Relaxed structures: Fm-3m Ba2MgWO6(100) on P4/nmm BaZrN2(001)

1 cell of Ba2MgWO6(100) on 2 of BaZrN2(001), with [01-1] along [110]; the film is strained by +3.1% and +3.1% in the plane and −1.9% along its normal. The learned potential PET-MAD placed the film on the substrate, for up to three pairs of terminations. DFT then relaxed up to 6 Å on each side of the interface, with the rest of the substrate held and the rest of the film rigid, and the same atoms of each slab alone.

The interface (22 Ba, 5 Mg, 24 N, 30 O, 5 W and 12 Zr atoms), relaxed in r2SCAN+rVV10:
98
Lattice="4.1627 4.1627 0 -4.1627 4.1627 0 0 0 56" pbc="T T F"
Ba 0.007 2.078 6.763
Ba 0.008 6.241 6.763
N -2.086 4.157 7.111
N 2.077 4.157 7.111
Zr -2.081 4.161 9.087
Zr 2.082 4.161 9.087
N 0.002 4.159 9.821
N -2.082 6.242 9.824
N 2.081 6.242 9.824
N 0.002 8.322 9.821
Zr 0 2.081 10.544
Zr 0 6.244 10.544
N 0 2.081 12.534
N 0 6.244 12.534
Ba -2.081 4.163 12.717
Ba 2.081 4.163 12.717
Ba 0 2.081 15.262
Ba 0 6.244 15.262
N -2.081 4.163 15.444
N 2.081 4.163 15.444
Zr -2.081 4.163 17.436
Zr 2.081 4.163 17.436
N 0 0 18.17
N -2.081 2.081 18.17
N 2.081 2.081 18.17
N 0 4.163 18.17
Zr 0 2.081 18.904
Zr 0 6.244 18.904
N 0 2.081 20.895
N 0 6.244 20.895
Ba -2.081 4.163 21.078
Ba 2.081 4.163 21.078
Ba 0 2.081 23.623
Ba 0 6.244 23.623
N -2.081 4.163 23.806
N 2.081 4.163 23.806
Zr -2.081 4.163 25.794
Zr 2.082 4.163 25.794
N 0.001 4.188 26.517
N -2.056 6.245 26.517
N 2.058 6.245 26.517
N 0.001 8.302 26.517
Zr 0.001 2.083 27.254
Zr 0.001 6.245 27.264
N 0.002 2.084 29.18
N 0.002 6.246 29.324
Ba -2.079 4.165 29.541
Ba 2.083 4.165 29.542
Mg 0.002 2.084 31.325
W 0.002 6.247 31.325
O 0.002 4.3 31.371
O -1.945 6.247 31.371
O 1.949 6.247 31.371
O 0.002 8.194 31.371
O 0.002 6.247 33.276
O 0.002 2.084 33.395
Ba -2.08 4.166 33.364
Ba 2.083 4.166 33.364
O 0.005 0.139 35.318
O -1.944 2.081 35.318
W 0.002 2.084 35.314
O 1.948 2.088 35.317
O -0.001 4.031 35.317
Mg 0.002 6.247 35.306
O 0.004 2.086 37.232
Ba -2.08 4.165 37.291
Ba 2.083 4.164 37.291
O 0.002 6.249 37.351
Mg 0.001 2.084 39.271
O 0.046 4.3 39.272
O -1.946 6.202 39.271
W 0.003 6.247 39.271
O 1.951 6.292 39.271
O -0.044 8.196 39.272
O 0.004 6.249 41.192
O 0.002 2.086 41.311
Ba -2.08 4.164 41.252
Ba 2.083 4.165 41.251
O 0.046 0.137 43.232
O -1.946 2.039 43.231
W 0.002 2.084 43.231
O 1.952 2.129 43.231
O -0.044 4.033 43.232
Mg 0.001 6.247 43.232
O 0.002 2.084 45.147
Ba -2.079 4.167 45.196
Ba 2.083 4.166 45.196
O 0.004 6.248 45.26
O 0.011 4.304 47.182
O -1.94 6.236 47.184
W 0.003 6.248 47.19
O 1.947 6.255 47.187
O -0.008 8.189 47.189
Mg -0.002 2.084 47.265
Ba -2.075 4.167 49.068
Ba 2.08 4.16 49.067
O 0 6.243 49.1
O 0.006 2.094 49.262

The strained slab of Fm-3m Ba2MgWO6(100) alone (10 Ba, 5 Mg, 30 O and 5 W atoms), relaxed in r2SCAN+rVV10:
50
Lattice="4.1627 4.1627 0 -4.1627 4.1627 0 0 0 32" pbc="T T F"
Mg 0.002 2.091 7.07
O 0.005 4.355 7.059
O -1.888 6.249 7.058
O 1.9 6.251 7.057
O 0.006 8.144 7.056
W 0.005 6.251 7.24
Ba -2.078 4.171 8.949
Ba 2.086 4.169 8.948
O 0.005 2.087 9.069
O 0.006 6.252 9.053
O 0.008 0.143 11.001
O -1.94 2.085 11.001
W 0.004 2.088 11.001
O 1.95 2.091 11
O 0.001 4.033 10.999
Mg 0.002 6.252 11.056
O 0.006 2.09 12.92
Ba -2.078 4.169 12.98
Ba 2.085 4.168 12.98
O 0.004 6.253 13.04
Mg 0.003 2.088 14.96
O 0.048 4.304 14.96
O -1.944 6.205 14.96
W 0.004 6.25 14.959
O 1.953 6.296 14.959
O -0.042 8.2 14.961
Ba -2.078 4.168 16.94
Ba 2.085 4.169 16.94
O 0.005 6.253 16.88
O 0.004 2.09 17
O 0.048 0.141 18.92
O -1.944 2.043 18.92
W 0.004 2.088 18.92
O 1.953 2.133 18.919
O -0.042 4.037 18.921
Mg 0.003 6.251 18.92
O 0.004 2.088 20.835
Ba -2.077 4.171 20.885
Ba 2.085 4.17 20.885
O 0.006 6.252 20.948
O 0.013 4.308 22.871
O -1.938 6.24 22.872
W 0.005 6.252 22.879
O 1.949 6.259 22.875
O -0.006 8.193 22.877
Mg 0 2.088 22.954
Ba -2.073 4.171 24.756
Ba 2.082 4.164 24.756
O 0.002 6.247 24.788
O 0.008 2.098 24.951

The interface (22 Ba, 5 Mg, 24 N, 30 O, 5 W and 12 Zr atoms), relaxed in r2SCAN+rVV10:
98
Lattice="4.1627 4.1627 0 -4.1627 4.1627 0 0 0 57.6" pbc="T T F"
Ba 0.007 2.078 7.263
Ba 0.008 6.241 7.263
N -2.086 4.157 7.611
N 2.077 4.157 7.611
Zr -2.081 4.161 9.587
Zr 2.082 4.161 9.587
N 0.002 4.159 10.321
N -2.082 6.242 10.324
N 2.081 6.242 10.324
N 0.002 8.322 10.321
Zr 0 2.081 11.045
Zr 0 6.244 11.045
N 0 2.081 13.034
N 0 6.244 13.034
Ba -2.081 4.163 13.217
Ba 2.081 4.163 13.217
Ba 0 2.081 15.762
Ba 0 6.244 15.762
N -2.081 4.163 15.944
N 2.081 4.163 15.944
Zr -2.081 4.163 17.936
Zr 2.081 4.163 17.936
N 0 0 18.67
N -2.081 2.081 18.67
N 2.081 2.081 18.67
N 0 4.163 18.67
Zr 0 2.081 19.404
Zr 0 6.244 19.404
N 0 2.081 21.396
N 0 6.244 21.396
Ba -2.081 4.163 21.578
Ba 2.081 4.163 21.578
Ba 0 2.081 24.123
Ba 0 6.244 24.123
N -2.081 4.163 24.306
N 2.081 4.163 24.306
Zr -2.081 4.163 26.297
Zr 2.081 4.163 26.291
N 2.081 2.084 27.031
N 0.002 4.163 27.03
N 4.16 4.163 27.031
N 2.081 6.242 27.03
Zr 0 2.082 27.766
Zr 0 6.245 27.766
N 0 2.082 29.755
N 0 6.244 29.755
Ba -2.082 4.164 29.93
Ba 2.081 4.164 29.885
O -2.081 4.161 32.412
O 2.08 4.163 32.541
Ba -0.002 2.083 32.58
Ba 0 6.245 32.58
Mg -2.082 4.164 34.417
O 2.083 2.226 34.49
O 0.144 4.16 34.491
W 2.081 4.163 34.496
O 4.017 4.166 34.49
O 2.078 6.099 34.491
O 2.081 4.163 36.409
Ba 0 2.081 36.467
O -2.082 4.163 36.513
Ba -0.001 6.244 36.467
O -2.038 2.215 38.432
O -4.031 4.117 38.431
W -2.082 4.162 38.431
O -0.133 4.207 38.431
Mg 2.08 4.162 38.431
O -2.128 6.111 38.432
Ba -0.002 2.08 40.411
O -2.081 4.164 40.352
Ba -0.001 6.242 40.412
O 2.08 4.164 40.471
O 2.125 2.215 42.392
O 0.132 4.117 42.392
Mg -2.083 4.162 42.392
W 2.081 4.162 42.391
O 4.03 4.207 42.391
O 2.034 6.111 42.392
O 2.082 4.164 44.312
Ba -0.001 2.08 44.372
O -2.082 4.164 44.431
Ba -0.002 6.243 44.372
O -2.075 2.218 46.349
Mg 2.077 4.163 46.299
O -4.026 4.153 46.352
W -2.082 4.162 46.353
O -0.137 4.168 46.351
O -2.091 6.106 46.353
O -2.083 4.161 48.284
O 2.082 4.163 48.303
Ba 0.002 2.079 48.41
Ba 0.004 6.244 48.413
W 2.082 4.162 50.121
O 2.081 2.267 50.298
Mg -2.068 4.162 50.287
O 0.185 4.163 50.299
O 3.973 4.163 50.302
O 2.081 6.056 50.302

The strained slab of Fm-3m Ba2MgWO6(100) alone (10 Ba, 5 Mg, 30 O and 5 W atoms), relaxed in r2SCAN+rVV10:
50
Lattice="4.1627 4.1627 0 -4.1627 4.1627 0 0 0 32" pbc="T T F"
O -2.352 4.163 7.062
Ba 0.113 1.981 7.236
O 2.139 4.166 7.204
Ba 0.116 6.356 7.234
Mg -2.036 4.167 9.048
O 2.093 2.22 9.121
O 0.134 4.162 9.069
W 2.083 4.166 9.115
O 2.088 6.111 9.122
O 4.015 4.169 9.188
O 2.035 4.165 11.044
Ba 0 2.085 11.119
Ba 0 6.245 11.118
O -2.069 4.166 11.154
O -2.039 2.218 13.072
O -4.032 4.12 13.072
W -2.083 4.165 13.072
O -0.134 4.21 13.072
Mg 2.078 4.165 13.072
O -2.129 6.114 13.073
O -2.082 4.167 14.993
Ba -0.003 2.083 15.052
O 2.079 4.167 15.112
Ba -0.003 6.245 15.052
O 2.123 2.218 17.033
O 0.131 4.12 17.032
Mg -2.084 4.165 17.032
W 2.079 4.165 17.032
O 4.028 4.21 17.032
O 2.033 6.114 17.033
Ba -0.003 2.082 19.013
O 2.08 4.167 18.953
Ba -0.003 6.245 19.012
O -2.083 4.167 19.072
Mg 2.076 4.166 20.94
O -2.076 2.22 20.99
O -4.027 4.156 20.993
W -2.084 4.165 20.994
O -0.138 4.171 20.992
O -2.092 6.109 20.993
O -2.084 4.163 22.925
O 2.081 4.165 22.943
Ba 0.001 2.082 23.051
Ba 0.002 6.247 23.054
W 2.081 4.165 24.762
O 2.08 2.27 24.939
Mg -2.07 4.164 24.928
O 0.183 4.165 24.939
O 3.971 4.166 24.943
O 2.079 6.059 24.943
